Relaxed structures from a DFT study of the hcp Ru(0001) / 1 atomic plane of rock-salt TiN(001) / hcp Ru(0001) junction

They can include metastable forms and reference structures, such as a clean host or a free molecule. Learned potentials proposed many of the starting structures, and made any amorphous part.

One of the parted halves (N11Ru80Ti11), relaxed in r2SCAN with the first 32 atoms held:
102
Lattice="9.6549 0 0 2.9465 10.3986 0 0 0 35" pbc="T T F"
Ru 4.085 0.215 6.5
Ru 6.683 0.865 6.5
Ru 9.281 1.515 6.5
Ru 2.224 2.165 6.5
Ru 4.822 2.815 6.5
Ru 7.42 3.464 6.5
Ru 10.018 4.114 6.5
Ru 2.961 4.764 6.5
Ru 5.558 5.414 6.5
Ru 8.156 6.064 6.5
Ru 10.754 6.714 6.5
Ru 3.697 7.364 6.5
Ru 6.295 8.014 6.5
Ru 8.893 8.664 6.5
Ru 11.491 9.314 6.5
Ru 4.434 9.964 6.5
Ru 9.654 0.002 8.636
Ru 2.597 0.652 8.636
Ru 5.195 1.302 8.636
Ru 7.793 1.952 8.636
Ru 10.391 2.601 8.636
Ru 3.334 3.251 8.636
Ru 5.931 3.901 8.636
Ru 8.529 4.551 8.636
Ru 11.127 5.201 8.636
Ru 4.07 5.851 8.636
Ru 6.668 6.501 8.636
Ru 9.266 7.151 8.636
Ru 11.864 7.801 8.636
Ru 4.807 8.451 8.636
Ru 7.405 9.101 8.636
Ru 10.002 9.75 8.636
Ru 9.278 1.506 10.749
Ru 2.223 2.156 10.73
Ru 4.834 2.805 10.737
Ru 4.081 0.194 10.773
Ru 6.674 0.854 10.762
Ru 7.434 3.455 10.753
Ru 10.022 4.12 10.76
Ru 2.961 4.791 10.754
Ru 5.552 5.437 10.772
Ru 8.147 6.086 10.779
Ru 10.752 6.737 10.796
Ru 3.7 7.364 10.775
Ru 6.292 8.011 10.801
Ru 8.891 8.658 10.782
Ru 11.485 9.296 10.77
Ru 4.433 9.944 10.761
Ru 9.642 0.013 12.843
Ru 10.378 2.561 12.827
Ru 3.344 3.25 12.774
Ru 5.942 3.909 12.815
Ru 8.545 4.585 12.846
Ru 2.584 0.63 12.881
Ru 5.187 1.263 12.879
Ru 7.811 1.885 12.866
Ru 11.133 5.231 12.896
Ru 10.01 9.767 12.941
Ru 4.066 5.86 12.979
Ru 6.66 6.496 12.98
Ru 9.266 7.151 12.98
Ru 2.227 7.804 13.009
Ru 4.83 8.426 12.991
Ru 7.414 9.099 12.967
Ru 4.803 2.807 14.834
Ru 7.431 3.432 14.809
Ru 2.225 2.189 14.878
Ru 10.03 4.076 14.873
Ru 2.947 4.7 14.958
Ru 8.92 8.749 15.031
Ru 4.424 9.999 15.013
Ru 4.014 0.257 15.146
Ru 5.509 5.282 15.129
Ru 11.517 9.379 15.058
Ru 8.143 5.935 15.152
Ru 10.765 6.693 15.187
Ru 3.78 7.352 15.174
Ru 6.422 8.046 15.187
Ru 6.62 0.89 15.269
Ru 9.275 1.575 15.307
N 3.058 10.298 16.561
Ti 7.105 3.523 17.144
Ti 1.457 1.85 17.192
Ti 4.227 2.584 17.174
Ti 9.982 4.572 17.206
Ti 5.286 9.144 17.188
N 5.205 4.544 17.35
Ti 3.296 5.43 17.257
Ti 6.201 6.348 17.258
Ti 8.982 7.404 17.266
Ti 11.748 8.165 17.254
Ti 8.143 10.138 17.339
Ti 7.927 0.615 17.373
N 3.289 0.673 17.406
N 6.16 1.609 17.396
N 9.081 2.529 17.355
N 8.071 5.469 17.352
N 10.892 6.405 17.352
N 4.052 7.431 17.396
N 7.029 8.23 17.416
N 2.334 3.599 17.544
N 10.014 9.188 17.831

One of the parted halves (Ru80), relaxed in r2SCAN with the first 32 atoms held:
80
Lattice="9.6549 0 0 2.9465 10.3986 0 0 0 35" pbc="T T F"
Ru 9.666 0.092 26.097
Ru 2.609 0.742 26.097
Ru 5.207 1.392 26.097
Ru 7.805 2.042 26.097
Ru 10.403 2.692 26.097
Ru 3.346 3.342 26.097
Ru 5.944 3.992 26.097
Ru 8.542 4.642 26.097
Ru 11.14 5.292 26.097
Ru 4.083 5.942 26.097
Ru 6.681 6.592 26.097
Ru 9.278 7.241 26.097
Ru 11.876 7.891 26.097
Ru 4.819 8.541 26.097
Ru 7.417 9.191 26.097
Ru 10.015 9.841 26.097
Ru 4.098 0.306 28.233
Ru 6.696 0.955 28.233
Ru 9.294 1.605 28.233
Ru 2.237 2.255 28.233
Ru 4.834 2.905 28.233
Ru 7.432 3.555 28.233
Ru 10.03 4.205 28.233
Ru 2.973 4.855 28.233
Ru 5.571 5.505 28.233
Ru 8.169 6.155 28.233
Ru 10.767 6.805 28.233
Ru 3.71 7.455 28.233
Ru 6.308 8.104 28.233
Ru 8.906 8.754 28.233
Ru 11.503 9.404 28.233
Ru 4.446 10.054 28.233
Ru 4.101 0.302 19.752
Ru 6.698 0.952 19.752
Ru 9.298 1.602 19.752
Ru 2.24 2.253 19.752
Ru 4.837 2.902 19.752
Ru 7.436 3.551 19.752
Ru 10.032 4.202 19.752
Ru 2.976 4.851 19.752
Ru 5.574 5.502 19.752
Ru 8.172 6.152 19.752
Ru 10.77 6.801 19.752
Ru 3.713 7.451 19.752
Ru 6.311 8.102 19.751
Ru 8.909 8.75 19.752
Ru 11.506 9.403 19.751
Ru 4.449 10.051 19.752
Ru 9.667 0.091 21.809
Ru 2.61 0.741 21.807
Ru 5.208 1.391 21.808
Ru 7.806 2.041 21.807
Ru 10.404 2.691 21.808
Ru 3.347 3.341 21.809
Ru 5.944 3.991 21.808
Ru 8.543 4.64 21.808
Ru 11.14 5.291 21.809
Ru 4.083 5.94 21.808
Ru 6.681 6.591 21.808
Ru 9.279 7.24 21.807
Ru 11.877 7.891 21.808
Ru 4.82 8.54 21.808
Ru 7.418 9.19 21.808
Ru 10.016 9.84 21.808
Ru 4.098 0.304 23.961
Ru 6.696 0.954 23.961
Ru 9.294 1.604 23.961
Ru 2.237 2.254 23.961
Ru 4.835 2.904 23.96
Ru 7.433 3.553 23.96
Ru 10.03 4.203 23.961
Ru 2.974 4.854 23.961
Ru 5.571 5.503 23.961
Ru 8.169 6.153 23.961
Ru 10.767 6.803 23.96
Ru 3.71 7.453 23.96
Ru 6.308 8.103 23.96
Ru 8.906 8.753 23.961
Ru 11.504 9.403 23.961
Ru 4.447 10.053 23.96
